Relaxed surfaces of NbHf3As4Si4 (C2/m)

Miller indices refer to the conventional cell with roughly a = 10.1 Å, b = 10.1 Å, c = 8.2 Å, beta = 90.0°. A slab's termination, or an adsorbate's site, needn't be the most stable one. Unless it was free, the lattice is the bulk crystal's, which may come from another functional.

A (001) slab (8 As, 6 Hf, 2 Nb and 8 Si atoms), relaxed in r2SCAN:
24
Lattice="7.1321 0 0 0.0033 7.1321 0 0 0 21.3845" pbc="T T F"
As 0.848 0.848 7.62
As 4.501 0.849 7.631
As 0.851 4.501 7.631
As 4.5 4.498 7.66
Hf 6.243 2.673 8.533
Hf 2.676 6.242 8.533
Hf 2.674 2.673 8.558
Nb 6.245 6.242 8.674
Si 2.671 0.894 10.686
Si 6.243 0.89 10.692
Si 0.895 2.67 10.686
Si 4.457 2.676 10.692
Si 2.678 4.456 10.692
Si 6.241 4.462 10.698
Si 0.893 6.242 10.692
Si 4.465 6.239 10.698
Nb 0.891 0.89 12.711
Hf 4.461 4.459 12.826
Hf 4.46 0.89 12.852
Hf 0.892 4.459 12.852
As 2.635 2.634 13.725
As 6.285 2.631 13.754
As 2.634 6.283 13.754
As 6.287 6.284 13.764

A (001) slab with H added as an adsorbate (8 As, 1 H, 6 Hf, 2 Nb and 8 Si atoms), relaxed in r2SCAN with the first 16 atoms held:
25
Lattice="7.1321 0 0 0.0033 7.1321 0 0 0 21.3845" pbc="T T F"
As 0.848 0.848 6.37
As 4.501 0.849 6.381
As 0.851 4.501 6.381
As 4.5 4.498 6.41
Hf 2.674 2.673 7.308
Hf 6.243 2.673 7.283
Hf 2.676 6.242 7.283
Nb 6.245 6.242 7.424
Si 2.671 0.894 9.436
Si 6.243 0.89 9.442
Si 0.895 2.67 9.436
Si 4.457 2.676 9.442
Si 2.678 4.456 9.442
Si 6.241 4.462 9.448
Si 0.893 6.242 9.442
Si 4.465 6.239 9.448
Nb 0.908 0.908 11.471
Hf 4.44 0.901 11.592
Hf 0.903 4.439 11.592
Hf 4.443 4.441 11.577
As 2.635 2.634 12.532
As 6.282 2.619 12.503
As 2.623 6.282 12.504
As 6.282 6.28 12.603
H 6.387 6.388 14.103

A (001) slab with OH added as an adsorbate (8 As, 1 H, 6 Hf, 2 Nb, 1 O and 8 Si atoms), relaxed in r2SCAN with the first 16 atoms held:
26
Lattice="7.1321 0 0 0.0033 7.1321 0 0 0 21.3845" pbc="T T F"
As 0.848 0.848 6.37
As 4.501 0.849 6.381
As 0.851 4.501 6.381
As 4.5 4.498 6.41
Hf 2.674 2.673 7.308
Hf 6.243 2.673 7.283
Hf 2.676 6.242 7.283
Nb 6.245 6.242 7.424
Si 2.671 0.894 9.436
Si 6.243 0.89 9.442
Si 0.895 2.67 9.436
Si 4.457 2.676 9.442
Si 2.678 4.456 9.442
Si 6.241 4.462 9.448
Si 0.893 6.242 9.442
Si 4.465 6.239 9.448
Nb 0.873 0.874 11.47
Hf 4.489 0.877 11.594
Hf 0.875 4.483 11.586
Hf 4.487 4.479 11.584
As 2.636 2.639 12.486
As 6.3 2.636 12.535
As 2.639 6.292 12.492
As 6.292 6.286 12.612
O 2.632 2.55 14.3
H 1.724 2.618 14.622

A (001) slab with OH added as an adsorbate (8 As, 1 H, 6 Hf, 2 Nb, 1 O and 8 Si atoms), relaxed in r2SCAN with the first 16 atoms held:
26
Lattice="7.1321 0 0 0.0033 7.1321 0 0 0 21.3845" pbc="T T F"
As 0.848 0.848 6.37
As 4.501 0.849 6.381
As 0.851 4.501 6.381
As 4.5 4.498 6.41
Hf 2.674 2.673 7.308
Hf 6.243 2.673 7.283
Hf 2.676 6.242 7.283
Nb 6.245 6.242 7.424
Si 2.671 0.894 9.436
Si 6.243 0.89 9.442
Si 0.895 2.67 9.436
Si 4.457 2.676 9.442
Si 2.678 4.456 9.442
Si 6.241 4.462 9.448
Si 0.893 6.242 9.442
Si 4.465 6.239 9.448
Nb 0.827 0.938 11.477
Hf 4.525 0.839 11.61
Hf 0.83 4.424 11.603
Hf 4.547 4.456 11.577
As 2.673 2.633 12.331
As 6.252 2.631 12.551
O 3.703 6.145 12.631
As 6.322 6.337 12.816
As 1.448 6.384 13.379
H 4.024 6.145 13.543

A (001) slab with OH added as an adsorbate (8 As, 1 H, 6 Hf, 2 Nb, 1 O and 8 Si atoms), relaxed in r2SCAN with the first 16 atoms held:
26
Lattice="7.1321 0 0 0.0033 7.1321 0 0 0 21.3845" pbc="T T F"
As 0.848 0.848 6.37
As 4.501 0.849 6.381
As 0.851 4.501 6.381
As 4.5 4.498 6.41
Hf 2.674 2.673 7.308
Hf 6.243 2.673 7.283
Hf 2.676 6.242 7.283
Nb 6.245 6.242 7.424
Si 2.671 0.894 9.436
Si 6.243 0.89 9.442
Si 0.895 2.67 9.436
Si 4.457 2.676 9.442
Si 2.678 4.456 9.442
Si 6.241 4.462 9.448
Si 0.893 6.242 9.442
Si 4.465 6.239 9.448
Nb 0.89 0.889 11.407
Hf 4.488 0.877 11.593
Hf 0.879 4.488 11.593
Hf 4.491 4.489 11.913
As 2.612 2.61 12.308
As 6.352 2.579 12.487
As 2.582 6.351 12.487
As 6.364 6.361 12.589
O 4.414 4.412 13.89
H 4.913 4.911 14.541

A (001) slab (8 As, 6 Hf, 2 Nb and 8 Si atoms), relaxed in HSE06+D4 with the first 16 atoms held:
24
Lattice="7.1321 0 0 0.0033 7.1321 0 0 0 21.3845" pbc="T T F"
As 0.848 0.848 6.37
As 4.501 0.849 6.381
As 0.851 4.501 6.381
As 4.5 4.498 6.41
Hf 2.674 2.673 7.308
Hf 6.243 2.673 7.283
Hf 2.676 6.242 7.283
Nb 6.245 6.242 7.424
Si 2.671 0.894 9.436
Si 6.243 0.89 9.442
Si 0.895 2.67 9.436
Si 4.457 2.676 9.442
Si 2.678 4.456 9.442
Si 6.241 4.462 9.448
Si 0.893 6.242 9.442
Si 4.465 6.239 9.448
Nb 0.852 0.852 11.417
Hf 4.505 4.503 11.537
Hf 4.512 0.851 11.596
Hf 0.853 4.511 11.596
As 2.645 2.644 12.063
As 6.297 2.636 12.446
As 2.639 6.296 12.446
As 6.3 6.297 12.648

A (001) slab with H added as an adsorbate (8 As, 1 H, 6 Hf, 2 Nb and 8 Si atoms), relaxed in HSE06+D4 with the first 16 atoms held:
25
Lattice="7.1321 0 0 0.0033 7.1321 0 0 0 21.3845" pbc="T T F"
As 0.848 0.848 6.37
As 4.501 0.849 6.381
As 0.851 4.501 6.381
As 4.5 4.498 6.41
Hf 2.674 2.673 7.308
Hf 6.243 2.673 7.283
Hf 2.676 6.242 7.283
Nb 6.245 6.242 7.424
Si 2.671 0.894 9.436
Si 6.243 0.89 9.442
Si 0.895 2.67 9.436
Si 4.457 2.676 9.442
Si 2.678 4.456 9.442
Si 6.241 4.462 9.448
Si 0.893 6.242 9.442
Si 4.465 6.239 9.448
Nb 0.911 0.911 11.428
Hf 4.442 4.44 11.546
Hf 4.437 0.905 11.584
Hf 0.907 4.436 11.584
As 6.285 2.618 12.409
As 2.621 6.284 12.409
As 2.624 2.623 12.547
As 6.289 6.286 12.557
H 6.392 6.388 14.062

A (001) slab with OH added as an adsorbate (8 As, 1 H, 6 Hf, 2 Nb, 1 O and 8 Si atoms), relaxed in HSE06+D4 with the first 16 atoms held:
26
Lattice="7.1321 0 0 0.0033 7.1321 0 0 0 21.3845" pbc="T T F"
As 0.848 0.848 6.37
As 4.501 0.849 6.381
As 0.851 4.501 6.381
As 4.5 4.498 6.41
Hf 2.674 2.673 7.308
Hf 6.243 2.673 7.283
Hf 2.676 6.242 7.283
Nb 6.245 6.242 7.424
Si 2.671 0.894 9.436
Si 6.243 0.89 9.442
Si 0.895 2.67 9.436
Si 4.457 2.676 9.442
Si 2.678 4.456 9.442
Si 6.241 4.462 9.448
Si 0.893 6.242 9.442
Si 4.465 6.239 9.448
Nb 0.864 0.871 11.429
Hf 4.504 0.873 11.583
Hf 0.865 4.487 11.573
Hf 4.495 4.481 11.558
As 2.627 2.629 12.421
As 2.636 6.296 12.378
As 6.309 2.631 12.473
As 6.309 6.299 12.638
O 2.586 2.499 14.221
H 1.678 2.574 14.533
